Relaxed surfaces of La4IrIn12 (Im-3m)

Miller indices refer to the conventional cell with roughly a = 9.6 Å. A slab's termination, or an adsorbate's site, needn't be the most stable one. Unless it was free, the lattice is the bulk crystal's, which may come from another functional.

A (100) slab (36 In, 3 Ir and 12 La atoms), relaxed in r2SCAN with the first 17 atoms held:
51
Lattice="9.5714 0 0 0 9.5714 0 0 0 27.9086" pbc="T T F"
In 2.393 0 12.606
In 7.179 0 12.606
In 4.786 2.088 12.606
In 0 2.393 12.606
In 2.088 4.786 12.606
Ir 4.786 4.786 12.606
In 7.483 4.786 12.606
In 0 7.179 12.606
In 4.786 7.483 12.606
In 0 0 14.694
In 4.786 0 14.999
La 2.393 2.393 14.999
La 7.179 2.393 14.999
In 0 4.786 14.999
La 2.393 7.179 14.999
La 7.179 7.179 14.999
In 4.786 4.786 15.303
In 2.512 0 7.542
In 7.06 0 7.542
In 0 2.512 7.542
In 0 7.06 7.542
In 4.786 1.949 7.879
In 1.949 4.786 7.879
In 7.622 4.786 7.879
In 4.786 7.622 7.879
Ir 0 0 8.189
In 4.786 4.786 9.788
La 2.359 2.359 10.142
La 7.212 2.359 10.142
La 2.359 7.212 10.142
La 7.212 7.212 10.142
In 4.786 0 10.384
In 0 4.786 10.384
In 0 0 10.733
Ir 0 0 17.34
In 2.685 0 17.395
In 6.887 0 17.395
In 4.786 2.401 17.449
In 0 2.685 17.395
In 2.401 4.786 17.449
In 7.171 4.786 17.449
In 0 6.887 17.395
In 4.786 7.171 17.449
In 4.786 4.786 19.621
In 4.786 0 19.672
In 0 4.786 19.672
La 2.358 2.358 19.757
La 7.213 2.358 19.757
La 2.358 7.213 19.757
La 7.213 7.213 19.757
In 0 0 20.04

A (111) slab (48 In, 4 Ir and 16 La atoms), relaxed in r2SCAN with the first 34 atoms held:
68
Lattice="13.536 0 0 6.768 11.7225 0 0 0 25.4863" pbc="T T F"
Ir 6.768 3.907 10.583
In 13.536 5.613 11.789
In 11.629 8.916 11.789
In 15.443 8.916 11.789
La 0 0 11.965
In 3.384 0 11.965
La 6.768 0 11.965
In 10.152 0 11.965
In 1.692 2.931 11.965
In 11.844 2.931 11.965
La 3.384 5.861 11.965
La 10.152 5.861 11.965
In 5.076 8.792 11.965
In 8.46 8.792 11.965
In 4.861 2.806 12.14
In 8.675 2.806 12.14
In 6.768 6.11 12.14
Ir 13.536 7.815 13.346
In 1.907 1.101 14.552
In 11.629 1.101 14.552
In 6.768 9.52 14.552
In 5.076 0.977 14.728
In 8.46 0.977 14.728
In 3.384 3.907 14.728
La 6.768 3.907 14.728
In 10.152 3.907 14.728
La 13.536 3.907 14.728
In 5.076 6.838 14.728
In 8.46 6.838 14.728
La 10.152 9.769 14.728
La 16.92 9.769 14.728
In 11.629 6.714 14.903
In 15.443 6.714 14.903
In 13.536 10.017 14.903
In 11.794 4.96 9.042
In 15.278 4.96 9.042
In 10.192 7.734 9.042
In 16.879 7.734 9.042
In 11.934 10.751 9.042
In 15.138 10.751 9.042
In 6.768 1.718 9.056
In 13.536 2.569 9.086
In 4.872 5.002 9.056
In 8.664 5.002 9.056
In 8.993 10.438 9.086
In 18.079 10.438 9.086
Ir 0 0 9.237
La 3.349 1.934 9.254
La 10.187 1.934 9.254
La 6.768 7.855 9.254
La 13.536 7.815 9.388
Ir 0 0 16.197
La 13.536 7.815 17.334
In 6.768 1.797 17.448
La 3.364 1.942 17.431
La 10.172 1.942 17.431
In 4.94 4.963 17.448
In 8.595 4.963 17.448
La 6.768 7.838 17.431
In 13.536 2.26 17.638
In 11.779 4.965 17.646
In 15.293 4.965 17.646
In 10.19 7.718 17.646
In 16.882 7.718 17.646
In 8.725 10.592 17.638
In 18.346 10.592 17.638
In 11.947 10.762 17.646
In 15.125 10.762 17.646

A (310) slab (48 In, 4 Ir and 16 La atoms), relaxed in r2SCAN with the first 24 atoms held:
68
Lattice="9.5714 0 0 -4.7857 15.1337 0 0 0 27.7469" pbc="T T F"
In 4.786 11.254 11.892
Ir 0 6.053 12.36
In 2.697 6.053 12.36
In 6.874 6.053 12.36
La -2.393 13.62 12.36
La 2.393 13.62 12.36
In 4.786 0.853 12.828
In 0 0.757 13.117
In 4.786 8.324 13.117
In 0 8.612 13.213
La 2.393 3.027 13.873
La 7.179 3.027 13.873
In -2.393 10.594 13.873
In 2.393 10.594 13.873
In 0 12.575 14.534
In 4.786 5.297 14.63
In 4.786 12.864 14.63
In 0 5.201 14.919
In 2.088 0 15.387
Ir 4.786 0 15.387
In 7.483 0 15.387
La -2.393 7.567 15.387
La 2.393 7.567 15.387
In 4.786 9.933 15.855
In 3.15 7.522 7.859
La 2.838 14.679 8.114
In 4.312 10.213 8.266
In 4.982 2.142 8.663
In 0.004 2.253 8.709
In -0.238 10.01 8.791
La 2.388 4.62 9.27
La 7.269 4.604 9.346
In -2.539 12.135 9.25
In 1.751 11.97 9.352
Ir 4.363 12.476 9.543
In 0.038 6.955 9.689
In -0.164 14.36 9.829
In 4.818 6.716 10.204
In -4.475 14.893 10.265
In 2.59 1.572 10.646
In 7.213 1.532 10.812
La -2.47 9.036 10.864
La 2.353 9.087 10.935
In 0.029 3.498 11.518
In 4.811 3.786 11.527
In -0.071 11.343 11.708
In -0.04 9.842 16.045
In 0.013 2.273 16.222
In 4.788 2.551 16.231
La -2.439 12.13 16.767
In 2.416 4.524 16.949
La 2.376 12.118 16.923
In 7.357 4.489 17.107
In 5.061 6.332 17.467
In 4.738 14.474 17.53
In -0.114 6.813 17.911
In -0.049 14.22 18.054
Ir 4.388 8.768 18.231
La 7.133 1.423 18.423
La 2.441 1.447 18.467
In -2.441 8.907 18.459
In 1.802 9.263 18.453
In -0.318 11.146 18.943
In 4.828 3.816 19.026
In 0.162 3.901 19.093
In 5.019 11.008 19.43
La 2.85 6.505 19.652
In -3.221 13.636 19.89

A (332) slab (72 In, 6 Ir and 24 La atoms), relaxed in r2SCAN:
102
Lattice="13.536 0 0 0 15.8723 0 0 0 28.1433" pbc="T T F"
In 1.008 6.453 7.941
La 11.009 6.909 8.153
In 11.629 3.506 8.431
In 1.744 3.551 8.411
In 8.414 3.492 8.728
In 3.388 0.983 8.802
In 5.172 3.463 8.78
In 10.159 0.849 8.858
In 4.581 13.857 9
La 6.771 0.508 9.137
La 13.527 0.789 9.142
In 8.902 13.767 9.146
Ir 13.097 8.209 9.29
In 1.486 13.61 9.287
In 11.947 13.631 9.341
In 13.525 10.873 9.508
La 3.428 10.862 9.94
In 6.791 10.638 10.016
La 10.164 10.746 9.998
In 8.285 7.913 10.252
In 1.995 7.909 10.539
In 5.106 7.975 10.456
Ir 6.686 13.286 10.56
In 3.393 5.117 10.695
In 10.05 5.004 10.905
La 13.439 5.191 10.969
In 11.273 7.822 11.155
La 6.742 5.095 11.293
In 1.865 2.326 11.38
In 11.602 2.283 11.4
In 5.063 2.136 11.565
In 8.441 2.124 11.574
In 13.503 14.845 11.828
La 3.328 15.169 11.951
La 10.144 15.146 12.074
In 1.647 12.256 12.324
In 6.758 15.364 12.275
In 11.863 12.253 12.362
In 5.044 12.241 12.585
In 8.463 12.243 12.57
La -0.001 9.368 12.882
Ir 13.503 1.349 13.127
In 3.41 9.543 13.062
La 6.764 9.307 13.227
In 10.076 9.609 13.234
In 8.772 6.641 13.392
In 4.734 6.652 13.354
In 1.682 6.523 13.464
In 11.855 6.446 13.691
La 3.364 3.64 14.037
In 6.773 3.312 14.074
La 10.132 3.575 14.106
In 0.005 3.903 14.069
In 5.087 0.769 14.452
In 8.45 0.691 14.679
In 2.004 0.573 14.752
In 11.502 0.563 14.789
In 3.308 13.478 14.909
La 13.532 13.78 14.916
Ir 6.735 5.866 15.017
In 10.178 13.544 15.081
La 6.767 13.719 15.262
In 1.695 10.844 15.574
In 11.812 10.846 15.558
In 5.095 10.834 15.781
In 8.415 10.831 15.819
In 13.526 7.723 15.868
La 3.376 7.941 16.07
La 10.096 7.918 16.192
In 6.735 8.242 16.315
In 1.673 5.091 16.57
In 11.831 5.078 16.578
In 4.834 4.932 16.743
In 8.633 4.889 16.764
La 13.51 2.12 16.85
In 4.505 15.265 16.988
La 6.671 2.024 17.175
In 3.282 2.21 17.238
In 10.161 2.097 17.448
Ir 13.454 9.801 17.583
In 8.763 15.178 17.605
In 11.874 15.112 17.687
In 1.517 15.174 17.891
La 3.397 12.341 18.145
In 0.023 12.449 18.127
La 10.196 12.225 18.203
In 6.757 12.214 18.635
In 5.179 9.456 18.802
In 8.254 9.477 18.857
Ir 6.329 14.878 18.853
La 6.759 6.425 19.001
La 0.003 6.707 19.006
In 2.134 9.32 18.997
In 11.349 9.23 19.143
In 10.156 6.232 19.341
In 3.391 6.366 19.285
In 1.646 3.723 19.415
In 11.94 3.752 19.363
In 4.861 3.708 19.713
In 8.512 3.664 19.732
La 4.241 0.306 19.99
In 7.776 0.762 20.203

A (211) slab (36 In, 3 Ir and 12 La atoms), relaxed in r2SCAN with the first 20 atoms held:
51
Lattice="8.289 0 0 0 13.536 0 0 0 26.7584" pbc="T T F"
In 3.969 1.907 11.123
In 3.969 11.629 11.123
In 6.732 6.768 11.727
La 6.908 3.384 11.976
La 6.908 10.152 11.976
In 7.083 0 12.224
In 1.557 4.861 12.829
In 1.557 8.675 12.829
In 1.382 1.692 12.953
In 1.382 11.844 12.953
La 4.145 0 13.93
In 4.145 3.384 13.93
Ir 0 6.768 13.93
La 4.145 6.768 13.93
In 4.145 10.152 13.93
In 6.908 1.692 14.907
In 6.908 11.844 14.907
In 6.732 4.861 15.031
In 6.732 8.675 15.031
In 1.206 0 15.635
In 3.966 0 8.025
La 4.079 3.424 8.13
La 4.079 10.112 8.13
In 4.261 6.768 8.197
In 6.992 1.985 8.904
In 6.992 11.551 8.904
In 6.835 5.174 8.956
In 6.835 8.362 8.956
In 1.32 3.411 9.875
In 1.32 10.125 9.875
La 1.3 0 10.011
Ir 5.609 0 10.05
La 1.355 6.768 10.076
In 4.159 5.09 10.967
In 4.159 8.446 10.967
La 1.389 3.394 15.841
La 1.389 10.142 15.841
In 1.658 6.768 16.117
In 4.393 1.754 16.997
In 4.393 11.782 16.997
In 4.207 5.002 17.058
In 4.207 8.534 17.058
La 7.029 6.768 17.681
Ir 2.521 0 17.823
In 6.822 3.391 17.848
In 6.822 10.145 17.848
La 7.315 0 17.899
In 1.355 5.127 18.893
In 1.355 8.408 18.893
In 1.899 2.18 19.087
In 1.899 11.356 19.087

A (321) slab (48 In, 4 Ir and 16 La atoms), relaxed in r2SCAN with the first 26 atoms held:
68
Lattice="8.289 0 0 -2.763 20.6765 0 0 0 25.4767" pbc="T T F"
In 1.382 0.738 11.099
Ir 2.763 5.908 11.099
La 6.908 5.908 11.099
In 4.145 11.077 11.099
La 1.382 16.246 11.099
In 1.206 19.616 11.494
In 6.908 9.231 11.738
In 4.145 14.4 11.738
In 1.206 3.827 11.82
In 4.32 17.535 12.215
La 4.145 2.215 12.378
La -1.382 12.554 12.378
In 1.206 7.572 12.541
In 7.083 0.604 12.936
In 1.382 10.707 13.017
In -1.382 15.877 13.017
In 4.32 5.491 13.261
In 6.908 3.692 13.657
La 4.145 8.861 13.657
In 1.382 14.03 13.657
La -1.382 19.2 13.657
Ir 2.763 19.2 13.657
In 3.969 12.231 14.052
In 1.382 1.846 14.296
In 6.908 7.015 14.296
In 1.206 17.119 14.378
In 0.869 15.806 7.662
In 6.718 4.196 7.955
In 4.347 10.169 8.149
In -1.385 20.362 8.096
La 3.403 13.373 8.458
In 1.093 18.611 8.528
La 1.357 2.965 8.552
In -1.334 11.607 8.601
In 6.888 8.443 8.788
Ir 0.502 13.52 8.839
In 1.164 6.26 8.967
In 3.998 1.025 9.135
In 4.185 16.607 9.231
In 4.287 4.382 9.536
In -1.649 14.876 9.658
La 1.416 9.727 9.783
La 4.074 19.967 9.849
In 4.284 7.885 10.147
In -1.439 18.031 10.278
In 6.969 2.538 10.506
In 1.608 12.814 11.032
In -1.054 9.978 14.433
La 1.4 5.177 14.922
La 4.08 15.61 14.949
In 3.951 0.279 15.118
In 4.17 3.423 15.778
In 1.379 8.389 15.774
In 4.395 18.86 15.913
Ir 5.874 11.451 16.069
In -1.493 14.014 16.111
La 6.899 1.49 16.173
La 0.934 11.819 16.182
In -1.417 16.997 16.223
In 4.136 6.715 16.368
In 6.715 4.914 16.708
In 3.661 10.004 16.82
In 1.234 15.172 16.795
In -1.32 20.391 16.876
In 1.49 2.786 17.215
In 3.962 12.996 17.207
La 1.454 18.511 17.244
La 6.669 8.816 17.259

A (431) slab (72 In, 6 Ir and 24 La atoms), relaxed in r2SCAN with the first 38 atoms held:
102
Lattice="8.289 0 0 2.763 28.1773 0 0 0 26.9026" pbc="T T F"
In 4.145 6.502 11.574
La 6.908 13.547 11.574
In 9.671 20.591 11.574
La 4.145 27.635 11.574
In 1.382 11.65 12.043
In 4.145 18.695 12.043
In 7.083 25.98 11.984
In 6.732 4.778 12.223
In 6.732 16.867 12.274
La 4.145 9.754 12.513
Ir 5.526 23.842 12.513
La 9.671 23.842 12.513
In 1.557 2.64 12.751
In 1.557 14.729 12.803
In 4.145 0.813 12.982
In 6.908 7.857 12.982
In 3.969 21.705 13.042
La 1.382 5.961 13.451
In 4.145 13.005 13.451
La 6.908 20.049 13.451
In 9.671 27.094 13.451
In 4.145 4.064 13.921
In 6.908 11.108 13.921
In 9.846 18.394 13.861
In 3.969 25.369 14.1
In 1.206 9.281 14.151
La 6.908 2.167 14.39
La 4.145 16.256 14.39
Ir 8.289 16.256 14.39
In 7.083 23.232 14.629
In 4.32 7.143 14.68
In 1.382 0.271 14.859
In 6.732 14.118 14.919
In 9.671 21.404 14.859
In 6.908 5.419 15.328
La 1.382 12.463 15.328
In 4.145 19.507 15.328
La 6.908 26.552 15.328
La 6.995 0.776 8.032
In 1.512 7.626 7.966
In 6.327 13.279 8.159
In 4.141 26.878 8.218
In 6.728 4.004 8.596
In 4.076 5.955 8.591
La 8.908 10.846 8.633
In 9.638 19.912 8.59
In 4.041 9.106 8.693
La 6.799 24.884 8.923
Ir 6.029 10.846 9.041
In 4.217 17.953 9.021
In 1.617 1.732 9.163
In 6.632 16.061 9.188
In 9.638 22.97 9.213
In 6.918 28.144 9.5
La 6.891 7.353 9.639
In 1.451 14.001 9.728
In 1.435 5.238 9.827
La 4.173 21.201 9.781
In 6.916 19.198 9.907
In 3.896 12.215 10.025
In 9.649 26.266 9.974
In 3.898 24.466 10.341
La 4.178 3.225 10.669
Ir 8.213 3.182 10.686
La 9.616 17.312 10.687
In 4.084 15.339 10.867
In 7.116 22.26 10.895
In 1.526 8.39 11
In 6.691 1.018 11.228
In 7.176 10.195 11.232
In 1.272 3.527 15.836
In 4.307 10.84 15.781
In 9.636 24.563 15.884
In 6.695 17.859 16.005
Ir 2.742 8.637 16.213
La 4.159 22.758 16.226
In 9.957 27.567 16.199
In 4.009 1.652 16.339
La 6.974 8.742 16.261
In 1.601 15.605 16.618
In 4.159 13.772 16.876
In 6.917 20.967 17.01
In 1.183 6.651 17.057
La 9.63 18.93 17.125
La 4.027 4.95 17.167
In 6.607 12.011 17.324
In 4.139 25.927 17.324
In 4.148 17.132 17.67
In 6.97 24.147 17.756
In 1.695 10.342 17.91
La 6.969 15.279 17.991
In 9.54 22.244 18.006
Ir 5.926 0.554 18.095
La 0.943 1.044 18.144
In 6.705 3.139 18.18
In 4.387 8.533 18.302
In 4.215 20.158 18.325
In 6.855 6.108 18.364
In 6.442 27.448 18.634
In 1.191 4.284 18.83
In 9.094 12.966 18.827
La 9.454 26.142 18.977

A (110) slab (24 In, 2 Ir and 8 La atoms), relaxed in r2SCAN with the first 17 atoms held:
34
Lattice="8.289 0 0 -2.763 7.815 0 0 0 27.6992" pbc="T T F"
La 4.145 0 11.204
In 1.206 1.705 11.204
La -1.382 3.907 11.204
Ir 2.763 3.907 11.204
In 4.32 6.11 11.204
In 6.908 0.977 12.896
In -1.382 6.838 12.896
In 4.32 2.806 13.111
In 1.206 5.009 13.111
In 4.145 0 14.588
La 1.382 1.954 14.588
In -1.382 3.907 14.588
La 4.145 5.861 14.588
In 6.732 1.101 16.065
In -1.206 6.714 16.065
In 4.145 2.931 16.28
In 1.382 4.884 16.28
In 4.145 0 7.759
In -1.382 3.907 7.759
La 1.462 2.068 7.959
La 4.064 5.747 7.959
In 6.922 0.967 9.338
In 4.375 2.768 9.283
In 1.152 5.047 9.283
In -1.396 6.848 9.338
Ir 0 0 17.926
La 4.145 0 17.895
La -1.382 3.907 17.895
In 1.535 2.171 18.307
In 3.991 5.644 18.307
In 4.14 2.934 19.487
In 1.386 4.881 19.487
In 6.776 1.07 19.766
In -1.25 6.745 19.766

A (431) slab (72 In, 6 Ir and 24 La atoms), relaxed in r2SCAN with the first 46 atoms held:
102
Lattice="8.289 0 0 2.763 28.1773 0 0 0 28.9588" pbc="T T F"
La 1.382 4.335 12.043
Ir 2.763 18.424 12.043
La 6.908 18.424 12.043
In 7.083 9.31 12.334
In 9.846 25.399 12.282
In 4.145 2.438 12.513
In 4.145 23.571 12.513
In 9.495 16.286 12.572
La 6.908 0.542 12.982
In 1.382 7.586 12.982
La 4.145 14.631 12.982
In 6.908 21.675 12.982
In 7.083 12.975 13.392
In 4.145 5.69 13.451
In 4.145 26.823 13.451
In 9.495 19.951 13.63
In 6.732 3.862 13.682
La 1.382 10.837 13.921
Ir 5.526 10.837 13.921
La 6.908 24.926 13.921
In 1.557 1.724 14.211
In 4.32 17.813 14.159
In 3.969 8.7 14.45
In 6.908 15.985 14.39
In 9.671 23.03 14.39
In 4.145 0 14.859
La 6.908 7.044 14.859
In 1.382 14.089 14.859
La 4.145 21.133 14.859
In 1.557 5.389 15.269
In 6.908 19.236 15.328
In 9.671 26.281 15.328
In 3.969 12.364 15.507
In 3.969 24.453 15.559
La 4.145 3.251 15.798
Ir 8.289 3.251 15.798
La 9.671 17.34 15.798
In 7.083 10.227 16.036
In 7.083 22.315 16.088
In 6.732 1.113 16.327
In 1.382 8.399 16.267
In 4.145 15.443 16.267
In 4.145 6.502 16.736
La 6.908 13.547 16.736
In 9.671 20.591 16.736
La 4.145 27.635 16.736
In 10.095 21.64 7.658
La 4.075 19.436 8.461
In 9.084 24.272 8.481
In 6.933 17.717 8.711
In 4.275 22.692 9.242
La 9.763 15.927 9.34
In 6.465 0.169 9.636
In 4.122 13.816 9.645
In 6.859 20.957 9.593
In 9.448 19.157 9.865
La 3.866 25.988 10.155
La 6.801 11.854 10.306
Ir 8.394 25.985 10.278
In 4.251 4.928 10.359
In 4.394 16.872 10.452
In 6.639 23.983 10.548
In 6.619 3.028 10.606
In 1.357 10.09 10.577
In 6.934 15.123 10.92
In 1.409 1.069 11.101
La 4.116 8.179 11.15
La 9.663 22.219 11.198
In 1.347 13.268 11.373
In 6.634 27.58 11.471
In 6.813 6.203 11.552
In 4.327 20.568 11.554
In 3.917 11.447 11.778
In 4.065 18.655 17.232
In 1.308 11.512 17.319
In 7.071 25.894 17.339
In 6.802 4.792 17.418
In 6.762 16.76 17.53
La 4.172 9.717 17.646
In 1.628 14.531 17.602
Ir 5.408 23.738 17.649
La 9.826 23.829 17.644
In 4.202 0.674 17.967
In 1.456 2.824 17.977
In 7.056 7.953 18.202
In 9.57 27.093 18.418
La 6.829 19.982 18.547
La 1.445 6.053 18.575
In 4.112 12.819 18.746
In 3.983 21.749 18.693
In 6.929 11.052 19.211
In 4.329 25.539 19.236
In 1.271 9.265 19.484
Ir 8.704 15.791 19.536
La 3.621 16.136 19.536
In 7.155 23.269 19.526
In 9.58 21.304 19.796
In 9.532 18.372 19.861
In 6.409 14.317 20.021
In 4.093 19.289 20.328
La 9.433 13.122 20.376
In 6.674 17.244 20.649

A (332) slab (72 In, 6 Ir and 24 La atoms), relaxed in r2SCAN with the first 42 atoms held:
102
Lattice="13.536 0 0 0 15.8723 0 0 0 29.2934" pbc="T T F"
In 1.692 6.493 12.096
In 11.844 6.493 12.096
In 6.768 3.332 12.476
La 3.384 3.607 12.606
La 10.152 3.607 12.606
In 0 3.883 12.736
In 5.076 0.721 13.116
In 8.46 0.721 13.116
In 1.907 0.63 13.311
In 11.629 0.63 13.311
Ir 6.768 5.772 13.626
La 0 13.708 13.626
In 3.384 13.708 13.626
La 6.768 13.708 13.626
In 10.152 13.708 13.626
In 1.907 10.914 13.942
In 11.629 10.914 13.942
In 5.076 10.822 14.137
In 8.46 10.822 14.137
In 0 7.661 14.517
La 3.384 7.936 14.647
La 10.152 7.936 14.647
In 6.768 8.211 14.776
In 1.692 5.05 15.157
In 11.844 5.05 15.157
In 4.861 4.959 15.351
In 8.675 4.959 15.351
La 0 2.164 15.667
In 3.384 2.164 15.667
La 6.768 2.164 15.667
In 10.152 2.164 15.667
Ir 0 10.101 15.667
In 4.861 15.243 15.982
In 8.675 15.243 15.982
In 1.692 15.151 16.177
In 11.844 15.151 16.177
In 6.768 11.99 16.558
La 3.384 12.265 16.687
La 10.152 12.265 16.687
In 0 12.54 16.817
In 5.076 9.379 17.197
In 8.46 9.379 17.197
In 5.3 14.355 7.973
In 7.651 10.667 8.517
La 4.126 11.108 8.661
In 8.321 7.821 8.895
In 5.016 7.86 8.998
In 1.877 7.945 9.107
In 10.106 5.12 9.499
In 3.39 5.221 9.535
La 0.025 5.116 9.588
Ir 6.435 12.679 9.659
La 6.779 5.072 9.753
In 5.17 2.067 9.914
In 8.383 2.15 9.933
In 1.918 2.311 9.856
In 11.63 2.315 9.858
In 13.532 14.848 10.485
In 6.843 15.306 10.505
La 3.353 15.153 10.593
La 10.186 15.189 10.59
In 1.613 12.207 10.837
In 11.789 12.186 10.966
In 8.683 12.231 11.132
In 10.137 9.466 11.423
Ir 13.531 1.441 11.526
In 3.36 9.367 11.494
La 13.528 9.367 11.636
In 4.725 12.173 11.552
La 6.74 9.397 11.657
In 4.837 6.624 11.949
In 8.708 6.633 11.932
In 11.605 9.249 17.344
In 1.94 9.239 17.362
La 13.508 6.475 17.637
In 11.493 3.7 17.742
La 6.76 6.506 17.657
In 10.128 6.506 17.799
Ir 6.763 14.431 17.767
In 3.369 6.407 17.87
In 1.915 3.641 18.161
In 5.021 3.686 18.327
In 8.381 3.665 18.456
La 3.418 0.683 18.703
La 10.121 0.719 18.7
In 0.075 0.566 18.788
In 6.764 1.024 18.808
In 4.862 13.557 19.436
In 8.686 13.562 19.437
In 1.615 13.723 19.36
In 11.938 13.805 19.38
La 0.011 10.8 19.54
Ir 13.203 3.194 19.635
La 6.793 10.756 19.705
In 10.158 10.651 19.758
In 3.338 10.752 19.795
In 8.645 7.927 20.186
In 11.784 8.013 20.295
In 1.553 8.051 20.399
La 10.894 4.764 20.632
In 0.883 5.205 20.776
In 12.068 1.517 21.32

A (411) slab (60 In, 5 Ir and 20 La atoms), relaxed in r2SCAN with the first 33 atoms held:
85
Lattice="13.536 0 0 -6.768 14.357 0 0 0 26.4277" pbc="T T F"
In 1.692 0 11.276
In 11.844 0 11.276
In 4.861 0.203 11.347
In 8.675 0.203 11.347
In -3.384 8.774 11.84
La 0 8.774 11.84
In 3.384 8.774 11.84
La 6.768 8.774 11.84
In 1.907 2.988 12.332
In 11.629 2.988 12.332
In 5.076 3.19 12.404
In 8.46 3.19 12.404
In 6.768 12.066 12.681
Ir 0 4.786 12.968
La -3.384 11.964 12.968
La 3.384 11.964 12.968
In 0 11.863 13.255
In 5.076 6.381 13.532
In 8.46 6.381 13.532
In -1.907 6.584 13.603
In 1.907 6.584 13.603
La 0 0.798 14.096
In 3.384 0.798 14.096
La 6.768 0.798 14.096
In 10.152 0.798 14.096
In 4.861 9.368 14.588
In 8.675 9.368 14.588
In -1.692 9.571 14.66
In 1.692 9.571 14.66
In 6.768 4.09 14.937
La 3.384 3.988 15.224
La 10.152 3.988 15.224
Ir 6.768 11.167 15.224
In 4.58 5.268 7.54
In 8.956 5.268 7.54
In -1.756 4.486 7.823
In 1.756 4.486 7.823
La -3.401 13.598 8.529
La 3.401 13.598 8.529
In 0 14.095 8.582
Ir 6.768 6.031 8.713
In 6.768 13.413 8.689
In 5.064 8.127 8.97
In 8.472 8.127 8.97
In -1.956 8.06 9.134
In 1.956 8.06 9.134
La 6.768 2.986 9.355
In 3.386 2.34 9.572
In 10.15 2.34 9.572
La 0 2.415 9.624
In -1.866 10.964 9.912
In 1.866 10.964 9.912
In -5.063 11.091 9.962
In 5.063 11.091 9.962
In 0 5.737 10.331
La 3.386 5.562 10.781
La 10.15 5.562 10.781
Ir 0 12.668 10.773
In 6.768 5.536 11.259
In 0 3.851 15.547
In -1.682 12.774 15.809
In 1.682 12.774 15.809
In -4.834 12.971 15.794
In 4.834 12.971 15.794
La 0 7.145 16.315
La 6.768 6.942 16.447
In -3.379 7.204 16.475
In 3.379 7.204 16.475
In 4.827 1.436 17.013
In 8.709 1.436 17.013
In 1.645 1.587 17.127
In 11.891 1.587 17.127
Ir 6.768 3.222 17.342
In 0 10.467 17.292
La -3.395 10.407 17.442
La 3.395 10.407 17.442
In 6.768 10.063 17.62
In -1.692 4.939 18.108
In 1.692 4.939 18.108
In 4.703 4.472 18.302
In 8.833 4.472 18.302
La 6.768 13.304 18.401
La 0 13.608 18.529
In -3.415 13.653 18.462
In 3.415 13.653 18.462

A (211) slab (36 In, 3 Ir and 12 La atoms), relaxed in r2SCAN:
51
Lattice="8.289 0 0 0 13.536 0 0 0 27.3625" pbc="T T F"
La 6.752 3.296 7.868
In 6.87 0.087 8.057
In 1.337 4.683 8.577
In 0.976 8.933 8.626
In 1.148 1.565 8.802
In 1.15 11.921 8.776
In 4.023 3.382 9.63
La 3.675 6.788 9.747
In 4.219 10.123 9.8
La 4.033 0.019 9.858
Ir 0.42 6.759 9.955
In 6.692 5.06 10.637
In 6.734 8.501 10.621
In 6.872 11.722 10.556
In 6.835 1.779 10.776
In 1.122 0.008 11.52
La 1.347 3.428 11.777
La 1.401 10.133 11.795
In 1.624 6.758 12.277
In 4.273 1.911 12.576
In 4.224 5.015 12.553
In 4.222 8.501 12.594
In 4.347 11.615 12.572
La 6.908 -0.001 13.681
In 6.908 3.411 13.681
La 6.908 6.758 13.681
In 6.908 10.135 13.681
Ir 2.763 13.493 13.681
In 1.253 1.911 14.787
In 1.302 5.015 14.809
In 1.304 8.501 14.768
In 1.179 11.615 14.79
In 3.902 6.758 15.086
La 4.179 3.428 15.585
La 4.125 10.133 15.568
In 4.404 0.008 15.842
In 6.98 1.779 16.586
In 7.123 5.06 16.726
In 7.081 8.501 16.742
In 6.943 11.722 16.806
Ir 5.106 6.759 17.407
La 1.493 0.019 17.505
La 1.851 6.788 17.616
In 1.307 10.123 17.562
In 1.503 3.382 17.733
In 4.378 1.565 18.56
In 4.376 11.921 18.586
In 4.55 8.933 18.736
In 4.189 4.683 18.785
In 6.945 0.087 19.306
La 7.063 3.296 19.494

A (211) slab (60 In, 5 Ir and 20 La atoms), relaxed in r2SCAN:
85
Lattice="8.289 0 0 0 13.536 0 0 0 35.1775" pbc="T T F"
La 6.768 3.318 7.887
In 6.889 0.096 8.018
In 1.375 4.695 8.577
In 0.997 8.895 8.623
In 1.184 1.566 8.767
In 1.138 11.917 8.755
In 4 3.372 9.607
La 3.716 6.774 9.773
In 4.221 10.127 9.801
La 4.039 0.012 9.853
Ir 0.386 6.735 9.953
In 6.869 11.72 10.512
In 6.731 8.51 10.605
In 6.855 1.734 10.747
In 6.68 5.032 10.671
In 1.106 13.533 11.508
La 1.336 3.418 11.776
La 1.394 10.132 11.786
In 1.618 6.775 12.249
In 4.279 1.945 12.544
In 4.192 5.064 12.632
In 4.32 11.601 12.576
In 4.211 8.461 12.656
In 6.868 3.404 13.625
In 6.888 10.146 13.588
Ir 2.781 13.532 13.647
La 6.854 0.004 13.686
La 6.926 6.768 13.697
In 1.358 5.031 14.725
In 1.367 8.513 14.722
In 1.199 1.882 14.764
In 1.193 11.654 14.767
In 3.967 6.766 15.376
La 4.138 3.396 15.632
La 4.143 10.151 15.638
In 4.303 0.005 15.882
In 7.073 4.87 16.491
In 7.076 8.682 16.478
In 6.899 1.705 16.6
In 6.902 11.84 16.602
La 1.382 0.001 17.589
In 1.382 3.374 17.589
La 1.382 6.775 17.589
Ir 5.526 6.784 17.589
In 1.382 10.169 17.589
In 4.153 1.705 18.578
In 4.15 11.84 18.575
In 3.979 4.87 18.686
In 3.976 8.682 18.699
In 6.749 0.005 19.295
La 6.914 3.396 19.545
La 6.909 10.151 19.54
In 7.085 6.766 19.802
In 1.564 1.882 20.413
In 1.57 11.654 20.41
In 1.405 5.031 20.453
In 1.396 8.513 20.456
La 4.198 0.004 21.491
La 4.126 6.768 21.48
Ir 8.271 13.532 21.53
In 4.184 3.404 21.553
In 4.164 10.146 21.589
In 6.86 5.064 22.545
In 6.841 8.461 22.521
In 6.773 1.945 22.633
In 6.732 11.601 22.602
In 1.145 6.775 22.929
La 1.427 3.418 23.401
La 1.369 10.132 23.391
In 1.657 13.533 23.669
In 4.197 1.734 24.431
In 4.372 5.032 24.506
In 4.321 8.51 24.572
In 4.183 11.72 24.665
Ir 2.377 6.735 25.224
La 7.013 0.012 25.325
La 7.336 6.774 25.404
In 6.831 10.127 25.377
In 7.052 3.372 25.57
In 1.579 1.566 26.41
In 1.625 11.917 26.422
In 1.388 4.695 26.601
In 1.766 8.895 26.555
In 4.163 0.096 27.159
La 4.284 3.318 27.29
